Relaxed surfaces of La4Co2Sn5 (Amm2)

Miller indices refer to the conventional cell with roughly a = 4.3 Å, b = 9.0 Å, c = 15.6 Å. A slab's termination, or an adsorbate's site, needn't be the most stable one. Unless it was free, the lattice is the bulk crystal's, which may come from another functional.

A (111) slab (12 Co, 24 La and 30 Sn atoms), relaxed in r2SCAN with the first 26 atoms held:
66
Lattice="8.9764 0 0 0.4955 18.1392 0 0 0 26.645" pbc="T T F"
La 9.049 4.105 11.089
La 4.808 13.175 11.089
Co 4.439 7.571 11.688
Co 9.175 16.64 11.688
Sn 6.809 6.572 12.248
Sn 2.569 15.642 12.248
Sn 2.254 6.411 12.338
Sn 6.99 15.48 12.338
La 2.151 0.693 13.001
La 6.698 0.68 13.009
La 2.458 9.749 13.009
La 6.887 9.763 13.001
Sn 6.635 4.123 13.62
Co 2.114 4.183 13.586
Sn 2.395 13.193 13.62
Co 6.85 13.253 13.586
Sn 4.243 2.833 14.344
Sn 9.048 2.863 14.327
Sn 4.808 11.933 14.327
Sn 8.979 11.902 14.344
La 4.474 6.336 14.922
La 9.21 15.405 14.922
La 9.049 6.273 14.957
La 4.808 15.343 14.957
Co 8.679 0.669 15.556
Co 4.439 9.738 15.556
La 2.199 0.913 8.132
La 6.935 9.983 8.132
Sn 2.281 4.195 8.511
Sn 7.017 13.264 8.511
La 2.332 7.755 8.926
La 7.068 16.825 8.926
Sn 5.617 6.867 9.39
Sn 1.377 15.937 9.39
Sn 6.721 2.108 9.491
Sn 2.48 11.178 9.491
Co 2.227 2.028 9.958
Co 3.171 6.032 9.979
Co 6.963 11.097 9.958
Co 7.907 15.102 9.979
Sn 4.381 0.584 10.51
Sn 9.117 9.653 10.51
Sn 8.994 0.766 10.577
Sn 4.754 9.835 10.577
La 4.463 3.971 11.078
La 9.199 13.041 11.078
Sn 2.084 8.647 16.007
Sn 6.82 17.717 16.007
Sn 6.741 8.549 16.153
Sn 2.5 17.619 16.153
La 6.719 2.916 16.743
La 2.478 11.985 16.743
La 2.093 2.718 16.799
La 6.829 11.788 16.799
Co 2.056 6.513 17.569
Co 6.792 15.583 17.569
Sn 4.066 4.922 18.044
Sn 8.802 13.992 18.044
Sn 0.15 4.851 18.106
Sn 6.596 6.171 18.092
Sn 4.886 13.92 18.106
Sn 2.356 15.24 18.092
La 4.206 8.346 18.288
La 8.942 17.416 18.288
La 9.14 8.128 18.501
La 4.899 17.198 18.501
